Relaxed structures: Fm-3m Al(100) on P21/c La2SiO5(010)

15 cells of Al(100) on 2 of La2SiO5(010), with [021] along [100]; the film is strained by +4.4% and −0.5% in the plane and −1.8% along its normal. The learned potential PET-MAD placed the film on the substrate, for up to three pairs of terminations. DFT then relaxed up to 6 Å on each side of the interface, with the rest of the substrate held and the rest of the film rigid, and the same atoms of each slab alone.

The interface (Al90La40O100Si20), relaxed in r2SCAN+rVV10:
250
Lattice="-2.962 8.7938 0 -14.0234 0 0 0 0 44.8" pbc="T T F"
O -14.304 3.738 7.171
O -7.292 3.738 7.171
O -14.206 1.078 7.958
O -7.194 1.078 7.958
O -12.997 7.808 7.968
O -5.986 7.808 7.968
La -15.125 8.633 8.015
La -8.114 8.633 8.015
La -13.105 5.48 8.219
La -6.093 5.48 8.219
Si -14.403 2.646 8.326
Si -7.391 2.646 8.326
O -15.271 6.298 8.403
O -8.259 6.298 8.403
O -10.758 5.423 8.755
O -3.746 5.423 8.755
O -8.732 2.623 9.324
O -1.72 2.623 9.324
O -13.217 3.132 9.383
O -6.206 3.132 9.383
Si -9.469 6.111 9.473
Si -2.457 6.111 9.473
La -8.865 0.142 9.65
La -1.853 0.142 9.65
O -11.228 0.94 9.772
O -4.216 0.94 9.772
O -9.674 7.703 9.886
O -2.663 7.703 9.886
La -10.927 3.392 10.165
La -3.915 3.392 10.165
O -9.116 5.214 10.773
O -2.104 5.214 10.773
O -12.694 5.254 10.809
O -5.683 5.254 10.809
La -14.498 3.397 11.531
La -7.487 3.397 11.531
La -12.448 0.075 11.716
La -5.437 0.075 11.716
O -7.677 0.999 11.692
O -0.666 0.999 11.692
O -13.076 7.767 11.668
O -6.064 7.767 11.668
O -12.306 2.571 12.143
O -5.294 2.571 12.143
Si -12.902 6.204 12.089
Si -5.89 6.204 12.089
O -9.832 3.191 12.408
O -2.82 3.191 12.408
O -14.154 5.59 12.947
O -7.142 5.59 12.947
O -11.675 6.218 13.197
O -4.664 6.218 13.197
Si -11.109 2.626 13.252
Si -4.097 2.626 13.252
O -16.326 7.8 13.615
O -9.314 7.8 13.615
La -11.579 8.693 13.602
La -4.567 8.693 13.602
O -10.912 1.05 13.66
O -3.9 1.05 13.66
La -9.478 5.372 13.821
La -2.466 5.372 13.821
O -11.347 3.582 14.523
O -4.335 3.582 14.523
O -14.853 3.582 14.562
O -7.841 3.582 14.562
La -12.984 5.372 15.263
La -5.972 5.372 15.263
O -7.406 1.05 15.424
O -0.394 1.05 15.424
O -12.82 7.8 15.469
O -5.808 7.8 15.469
La -15.085 8.693 15.482
La -8.073 8.693 15.482
Si -14.614 2.626 15.833
Si -7.603 2.626 15.833
O -15.181 6.218 15.887
O -8.17 6.218 15.887
O -10.648 5.59 16.137
O -3.637 5.59 16.137
O -13.349 3.204 16.698
O -6.337 3.204 16.698
O -8.816 2.575 16.948
O -1.804 2.575 16.948
Si -9.383 6.167 17.002
Si -2.371 6.167 17.002
La -8.912 0.101 17.352
La -1.9 0.101 17.352
O -11.177 0.994 17.366
O -4.165 0.994 17.366
O -16.591 7.744 17.411
O -9.579 7.744 17.411
La -11.013 3.422 17.572
La -4.002 3.422 17.572
O -12.65 5.212 18.312
O -9.144 5.212 18.273
O -5.638 5.212 18.312
O -2.132 5.212 18.273
La -14.519 3.422 19.014
La -7.508 3.422 19.014
La -12.418 0.101 19.233
La -5.406 0.101 19.233
O -7.671 0.994 19.22
O -0.659 0.994 19.22
O -13.085 7.744 19.175
O -6.074 7.744 19.175
O -12.322 2.575 19.638
O -5.31 2.575 19.638
Si -12.888 6.167 19.584
Si -5.877 6.167 19.584
O -9.843 3.204 19.887
O -2.831 3.204 19.887
O -14.169 5.63 20.429
O -7.167 5.618 20.429
O -11.672 6.225 20.69
O -4.691 6.224 20.713
Si -11.104 2.618 20.75
Si -4.095 2.615 20.753
O -16.363 7.778 21.08
La -11.567 8.725 21.136
La -4.556 8.724 21.129
O -10.91 1.049 21.163
O -3.926 1.046 21.197
O -9.309 7.802 21.169
La -9.502 5.366 21.347
La -2.484 5.373 21.273
O -14.821 3.58 21.895
O -11.308 3.605 22.006
O -7.81 3.588 22.002
O -4.31 3.589 22.011
La -13.034 5.384 22.677
La -6.045 5.401 22.678
O -14.314 1.113 22.867
O -7.292 1.089 22.983
O -12.769 7.795 23.015
La -15.121 8.656 23.033
O -5.794 7.873 23.082
La -8.088 8.673 23.09
Si -14.587 2.696 23.229
Si -7.553 2.694 23.337
O -15.259 6.149 23.389
O -8.261 6.248 23.492
O -3.744 5.577 23.606
O -10.727 5.564 23.759
O -13.35 3.382 24.037
O -6.263 3.385 24.07
O -1.898 2.541 24.164
O -8.861 2.576 24.29
Si -2.496 6.234 24.441
O -11.093 1.036 24.643
Si -9.448 6.091 24.621
O -2.733 7.8 24.691
La -8.986 0.235 24.83
La -3.955 3.397 24.758
La -1.78 0.214 24.87
La -11.077 3.258 24.852
O -4.212 0.998 24.991
O -9.697 7.594 25.252
O -9.158 5.031 25.797
O -2.353 5.314 25.766
Al -4.592 0.913 26.767
Al -9.511 8.039 27.079
Al -8.374 4.551 27.337
Al -2.135 5.556 27.534
Al -5.987 6.219 27.61
Al -6.785 2.26 27.7
Al -14.285 3.231 27.736
Al -12.691 0.954 27.773
Al -12.261 5.094 27.772
Al -13.929 7.438 27.758
Al -2.434 1.632 27.939
Al -4.451 3.79 27.936
Al -3.848 8.018 27.915
Al -8.813 0.374 28.021
Al -10.446 2.621 27.969
Al -8.15 6.625 29.368
Al -10.209 4.804 29.648
Al -2.367 3.657 29.729
Al -6.412 4.266 29.71
Al -14.23 5.378 29.694
Al -4.097 5.952 29.699
Al -11.97 7.078 29.743
Al -15.894 7.699 29.744
Al -5.915 8.27 29.699
Al -6.794 0.147 29.8
Al -10.808 0.668 29.846
Al -0.59 1.271 29.847
Al -4.62 1.817 29.755
Al -12.47 3.039 29.809
Al -8.524 2.464 29.854
Al -2.64 1.596 31.724
Al -14.446 3.347 31.743
Al -4.374 3.914 31.713
Al -8.311 4.551 31.703
Al -12.234 5.093 31.728
Al -2.155 5.7 31.718
Al -6.094 6.268 31.703
Al -9.987 6.858 31.668
Al -3.884 8.017 31.718
Al -7.791 8.592 31.722
Al -8.786 0.433 31.756
Al -12.709 0.983 31.785
Al -6.551 2.175 31.766
Al -10.508 2.776 31.759
Al -13.937 7.436 31.752
Al -6.816 0.115 33.703
Al -10.753 0.701 33.703
Al -0.667 1.287 33.703
Al -4.604 1.874 33.703
Al -8.541 2.46 33.703
Al -12.478 3.046 33.703
Al -2.392 3.632 33.703
Al -6.329 4.219 33.703
Al -10.266 4.805 33.703
Al -14.203 5.391 33.703
Al -4.116 5.977 33.703
Al -8.053 6.564 33.703
Al -11.99 7.15 33.703
Al -15.927 7.736 33.703
Al -5.841 8.322 33.703
Al -8.784 0.406 35.683
Al -12.721 0.992 35.683
Al -2.635 1.578 35.683
Al -6.572 2.164 35.683
Al -10.509 2.751 35.683
Al -14.446 3.337 35.683
Al -4.36 3.923 35.683
Al -8.297 4.509 35.683
Al -12.234 5.096 35.683
Al -2.147 5.682 35.683
Al -6.085 6.268 35.683
Al -10.021 6.854 35.683
Al -13.959 7.441 35.683
Al -3.872 8.027 35.683
Al -7.809 8.613 35.683
Al -6.815 0.112 37.684
Al -10.752 0.698 37.684
Al -0.666 1.285 37.684
Al -4.603 1.871 37.684
Al -8.54 2.457 37.684
Al -12.477 3.043 37.684
Al -2.391 3.63 37.684
Al -6.328 4.216 37.684
Al -10.265 4.802 37.684
Al -14.202 5.388 37.684
Al -4.115 5.975 37.684
Al -8.053 6.561 37.684
Al -11.989 7.147 37.684
Al -15.927 7.734 37.684
Al -5.84 8.32 37.684

The strained slab of Fm-3m Al(100) alone (Al90), relaxed in r2SCAN+rVV10:
90
Lattice="-2.962 8.7938 0 -14.0234 0 0 0 0 23.04" pbc="T T F"
Al -8.803 0.576 6.552
Al -12.74 1.162 6.552
Al -2.653 1.748 6.552
Al -6.59 2.334 6.552
Al -10.527 2.921 6.552
Al -14.464 3.507 6.552
Al -4.378 4.093 6.552
Al -8.315 4.679 6.552
Al -12.252 5.266 6.552
Al -2.166 5.852 6.552
Al -6.103 6.438 6.552
Al -10.04 7.024 6.552
Al -13.977 7.611 6.552
Al -3.891 8.197 6.552
Al -7.828 8.783 6.552
Al -6.834 0.283 8.544
Al -10.771 0.869 8.544
Al -0.685 1.455 8.544
Al -4.622 2.041 8.544
Al -8.559 2.628 8.544
Al -12.496 3.214 8.544
Al -2.41 3.8 8.544
Al -6.347 4.386 8.544
Al -10.284 4.973 8.544
Al -14.221 5.559 8.544
Al -4.134 6.145 8.544
Al -8.071 6.731 8.544
Al -12.008 7.318 8.544
Al -15.945 7.904 8.544
Al -5.859 8.49 8.544
Al -8.803 0.577 10.55
Al -12.74 1.163 10.55
Al -2.654 1.749 10.55
Al -6.59 2.335 10.55
Al -10.527 2.922 10.55
Al -14.465 3.508 10.55
Al -4.378 4.094 10.55
Al -8.315 4.68 10.55
Al -12.252 5.267 10.55
Al -2.166 5.853 10.55
Al -6.103 6.439 10.55
Al -10.04 7.025 10.55
Al -13.977 7.612 10.55
Al -3.891 8.198 10.55
Al -7.828 8.784 10.55
Al -6.835 0.284 12.516
Al -10.772 0.87 12.516
Al -0.685 1.457 12.516
Al -4.622 2.043 12.516
Al -8.559 2.629 12.516
Al -12.496 3.215 12.516
Al -2.41 3.802 12.516
Al -6.347 4.388 12.516
Al -10.284 4.974 12.516
Al -14.221 5.56 12.516
Al -4.135 6.147 12.516
Al -8.072 6.733 12.516
Al -12.009 7.319 12.516
Al -15.946 7.905 12.516
Al -5.86 8.492 12.516
Al -8.803 0.575 14.496
Al -12.74 1.161 14.496
Al -2.654 1.747 14.496
Al -6.591 2.334 14.496
Al -10.528 2.92 14.496
Al -14.465 3.506 14.496
Al -4.378 4.092 14.496
Al -8.315 4.679 14.496
Al -12.252 5.265 14.496
Al -2.166 5.851 14.496
Al -6.103 6.437 14.496
Al -10.04 7.024 14.496
Al -13.977 7.61 14.496
Al -3.891 8.196 14.496
Al -7.828 8.782 14.496
Al -6.834 0.281 16.497
Al -10.771 0.868 16.497
Al -0.685 1.454 16.497
Al -4.622 2.04 16.497
Al -8.559 2.626 16.497
Al -12.496 3.213 16.497
Al -2.409 3.799 16.497
Al -6.346 4.385 16.497
Al -10.283 4.971 16.497
Al -14.22 5.558 16.497
Al -4.134 6.144 16.497
Al -8.071 6.73 16.497
Al -12.008 7.317 16.497
Al -15.945 7.903 16.497
Al -5.859 8.489 16.497
